Relaxed structures: I41/a SrWO4(001) on P-43m Cu3VS4(100)

2 cells of SrWO4(001) on 2 of Cu3VS4(100), with [110] along [011]; the film is strained by −1.2% and −1.2% in the plane and +0.5% along its normal. The learned potential PET-MAD placed the film on the substrate, for up to three pairs of terminations. DFT then relaxed up to 6 Å on each side of the interface, with the rest of the substrate held and the rest of the film rigid, and the same atoms of each slab alone.

The interface (30 Cu, 56 O, 40 S, 14 Sr, 10 V and 14 W atoms), relaxed in r2SCAN+rVV10:
164
Lattice="5.3421 5.3421 0 -5.3421 5.3421 0 0 0 60.48" pbc="T T F"
Cu 2.665 2.666 6.823
S 1.368 1.368 7.986
S -1.421 3.92 7.958
S 1.411 6.751 7.96
S -1.375 9.304 7.986
V 2.668 8.008 9.199
Cu -0.009 2.705 9.251
Cu -2.638 5.33 9.251
Cu 2.629 5.346 9.253
V -2.674 8.008 9.303
Cu 0.004 7.966 9.253
S 1.396 3.938 10.547
S -1.406 6.737 10.549
S 3.941 6.736 10.507
S 1.395 9.279 10.508
Cu -2.669 2.671 11.911
Cu 2.669 2.674 11.947
S 1.397 1.397 13.328
S -1.397 3.945 13.328
S 3.945 3.945 13.328
S 1.397 6.739 13.328
V -2.671 2.671 14.602
Cu 0 2.671 14.602
V 2.671 2.671 14.602
Cu -2.671 5.342 14.602
Cu 2.671 5.342 14.602
Cu 0 8.013 14.602
S -1.397 1.397 15.876
S -3.945 3.945 15.876
S 1.397 3.945 15.876
S -1.397 6.739 15.876
Cu -2.671 2.671 17.273
Cu 2.671 2.671 17.273
S 1.397 1.397 18.67
S -1.397 3.945 18.67
S 3.945 3.945 18.67
S 1.397 6.739 18.67
V -2.671 2.671 19.944
Cu 0 2.671 19.944
V 2.671 2.671 19.944
Cu -2.671 5.342 19.944
Cu 2.671 5.342 19.944
Cu 0 8.013 19.944
S -1.397 1.397 21.218
S -3.945 3.945 21.218
S 1.397 3.945 21.218
S -1.397 6.739 21.218
Cu -2.671 2.671 22.615
Cu 2.671 2.671 22.615
S 1.397 1.397 24.012
S -1.397 3.945 24.012
S 3.945 3.945 24.012
S 1.397 6.739 24.012
V -2.671 2.671 25.286
Cu 0 2.671 25.286
V 2.671 2.671 25.286
Cu -2.671 5.342 25.286
Cu 2.671 5.342 25.286
Cu 0 8.013 25.286
S -1.397 1.397 26.561
S -3.945 3.945 26.561
S 1.397 3.945 26.561
S -1.397 6.739 26.561
Cu 2.673 2.674 27.947
Cu 2.641 7.984 27.953
S 1.387 1.393 29.329
S -1.403 3.925 29.335
S 1.37 6.729 29.345
S -1.396 9.282 29.335
Cu -0.021 2.59 30.618
V 2.664 2.665 30.606
Cu -2.738 5.324 30.591
Cu 2.668 5.336 30.597
Cu -0.008 8.022 30.627
V 2.653 7.999 30.643
S 1.443 3.934 31.898
Cu -0.732 4.607 31.933
S 3.881 6.73 31.899
S -1.428 6.769 31.897
S 1.407 9.253 31.899
O 0.84 1.174 33.948
O -0.915 4.235 33.921
O -0.882 9.555 33.946
O 0.79 6.504 33.996
Sr 2.662 2.682 34.786
Sr 2.626 8.007 34.801
W -0.019 0.019 34.966
W -0.037 5.353 35.025
O -4.088 4.461 35.88
O 1.261 4.457 35.886
O -1.311 6.244 35.924
O 4.05 6.251 35.892
O 1.239 1.857 36.808
O -1.25 3.542 36.761
O 1.208 7.171 36.805
O -1.281 8.846 36.812
W -0.025 2.687 37.761
Sr -2.714 5.344 37.829
Sr 2.656 5.351 37.825
W -0.035 8.014 37.786
O -0.821 1.454 38.775
O 0.755 3.927 38.777
O -0.828 6.778 38.8
O 0.755 9.258 38.791
O -1.885 3.91 39.784
O 3.457 3.91 39.784
O -3.523 6.793 39.783
O 1.82 6.793 39.783
W 2.639 2.679 40.786
Sr -0.033 5.35 40.787
Sr 5.309 5.35 40.787
W 2.639 8.021 40.786
O -1.477 1.857 41.791
O 1.406 3.496 41.786
O -1.477 7.199 41.791
O 1.406 8.838 41.786
O -1.478 4.527 42.759
O 3.864 4.527 42.759
O -3.937 6.165 42.762
O 1.405 6.165 42.762
Sr -0.034 2.679 43.763
W -2.704 5.35 43.763
W 2.638 5.35 43.763
Sr -0.033 8.021 43.763
O -3.523 4.122 44.768
O 1.819 4.122 44.768
O -1.886 6.581 44.765
O 3.456 6.581 44.765
O 0.786 1.239 45.736
O -0.852 4.122 45.735
O 0.786 6.581 45.736
O -0.852 9.464 45.735
Sr 2.638 2.679 46.739
W -0.032 5.35 46.738
W 5.31 5.35 46.738
Sr 2.638 8.021 46.739
O -4.148 4.528 47.743
O 1.194 4.528 47.743
O -1.265 6.167 47.738
O 4.077 6.167 47.738
O 1.225 1.891 48.741
O -1.295 3.46 48.742
O 1.225 7.233 48.741
O -1.295 8.803 48.742
W -0.033 2.678 49.729
Sr -2.705 5.349 49.735
Sr 2.637 5.349 49.735
W -0.033 8.02 49.729
O -0.831 1.421 50.712
O 0.767 3.934 50.712
O -0.831 6.763 50.712
O 0.767 9.276 50.712
O -1.853 3.971 51.723
O 3.489 3.971 51.723
O -3.555 6.724 51.728
O 1.787 6.724 51.728
W 2.64 2.677 52.65
W 2.64 8.019 52.65
Sr -0.033 5.348 52.699
Sr 5.309 5.348 52.699
O -1.514 1.845 53.654
O 1.457 3.513 53.656
O -1.514 7.188 53.654
O 1.457 8.855 53.656

The strained slab of I41/a SrWO4(001) alone (56 O, 14 Sr and 14 W atoms), relaxed in r2SCAN+rVV10:
84
Lattice="5.3421 5.3421 0 -5.3421 5.3421 0 0 0 33.6" pbc="T T F"
O 0.793 1.195 6.925
O -0.867 4.186 6.924
O 0.792 6.537 6.925
O -0.866 9.529 6.924
Sr 2.642 2.683 7.872
W -0.032 5.358 7.943
W 5.311 5.358 7.943
Sr 2.641 8.025 7.872
O -4.079 4.495 8.862
O 1.263 4.495 8.862
O -1.319 6.218 8.876
O 4.023 6.218 8.875
O 1.223 1.872 9.846
O -1.283 3.495 9.844
O 1.223 7.214 9.846
O -1.283 8.837 9.844
W -0.033 2.68 10.83
Sr -2.703 5.351 10.843
Sr 2.639 5.351 10.843
W -0.033 8.022 10.83
O -0.82 1.427 11.826
O 0.754 3.935 11.824
O -0.82 6.769 11.826
O 0.754 9.277 11.824
O -1.885 3.91 12.822
O 3.457 3.91 12.822
O -3.523 6.793 12.821
O 1.819 6.793 12.821
W 2.638 2.679 13.824
Sr -0.033 5.349 13.825
Sr 5.309 5.349 13.825
W 2.638 8.021 13.824
O -1.477 1.856 14.829
O 1.406 3.495 14.824
O -1.477 7.199 14.829
O 1.406 8.837 14.824
O -1.478 4.527 15.797
O 3.864 4.527 15.797
O -3.937 6.165 15.8
O 1.405 6.165 15.8
Sr -0.034 2.678 16.801
W -2.705 5.35 16.802
W 2.638 5.35 16.802
Sr -0.034 8.021 16.801
O -3.523 4.122 17.806
O 1.819 4.122 17.806
O -1.886 6.58 17.803
O 3.456 6.58 17.803
O 0.786 1.238 18.774
O -0.852 4.122 18.773
O 0.786 6.581 18.774
O -0.852 9.464 18.773
Sr 2.638 2.678 19.777
W -0.033 5.35 19.776
W 5.309 5.35 19.776
Sr 2.638 8.02 19.777
O -4.148 4.527 20.781
O 1.194 4.527 20.781
O -1.265 6.166 20.776
O 4.077 6.166 20.776
O 1.225 1.89 21.779
O -1.295 3.46 21.78
O 1.225 7.232 21.779
O -1.295 8.802 21.78
W -0.033 2.677 22.767
Sr -2.705 5.349 22.773
Sr 2.637 5.349 22.773
W -0.033 8.019 22.767
O -0.831 1.421 23.75
O -0.831 6.763 23.75
O 0.767 3.933 23.75
O 0.767 9.275 23.75
O -1.853 3.971 24.761
O 3.489 3.971 24.761
O -3.555 6.724 24.766
O 1.787 6.724 24.766
W 2.64 2.676 25.688
Sr -0.034 5.348 25.737
Sr 5.309 5.348 25.737
W 2.64 8.018 25.688
O -1.514 1.845 26.692
O 1.457 3.513 26.694
O -1.514 7.187 26.692
O 1.457 8.855 26.694
